Relaxed structures: PbFe2I6

In PbFe2I6, every Pb atom was replaced by Ca, Cr or Sn. Each began in the structure of PbFe2I6, and the atoms and the lattice relaxed within its symmetry.

CaFe2I6 (C2/m), spin-polarized, relaxed in rVV10:
{"group": "C2/m", "cell": {"a": 17.697, "b": 4.244, "c": 8.572, "beta": 103.02}, "sites": [["Ca", "2a", 0, 0, 0], ["Fe", "4i", 0.1706, 0.5, 0.3357], ["I", "4i", 0.0033, 0.5, 0.2663], ["I", "4i", 0.1671, 0, 0.5676], ["I", "4i", 0.1788, 0, 0.1118]]}

CrFe2I6 (C2/m), spin-polarized, relaxed in rVV10:
{"group": "C2/m", "cell": {"a": 19.067, "b": 3.907, "c": 8.019, "beta": 108.09}, "sites": [["Cr", "2a", 0, 0, 0], ["Fe", "4i", 0.2012, 0.5, 0.4132], ["I", "4i", 0.0044, 0.5, 0.7585], ["I", "4i", 0.1546, 0, 0.1217], ["I", "4i", 0.1629, 0, 0.6149]]}

SnFe2I6 (C2/m), spin-polarized, relaxed in rVV10:
{"group": "C2/m", "cell": {"a": 17.645, "b": 4.245, "c": 8.689, "beta": 101.64}, "sites": [["Fe", "4i", 0.1716, 0.5, 0.3392], ["I", "4i", 0.006, 0.5, 0.276], ["I", "4i", 0.1668, 0, 0.5684], ["I", "4i", 0.1817, 0, 0.1192], ["Sn", "2a", 0, 0, 0]]}

CaFe2I6 (C2/m), held on the lattice of PbFe2I6, spin-polarized, relaxed in r2SCAN+rVV10:
{"group": "C2/m", "cell": {"a": 17.749, "b": 4.207, "c": 8.804, "beta": 102.45}, "sites": [["Ca", "2a", 0, 0, 0], ["Fe", "4i", 0.1714, 0.5, 0.3385], ["I", "4i", 0.0058, 0.5, 0.2621], ["I", "4i", 0.1677, 0, 0.5625], ["I", "4i", 0.1784, 0, 0.1207]]}
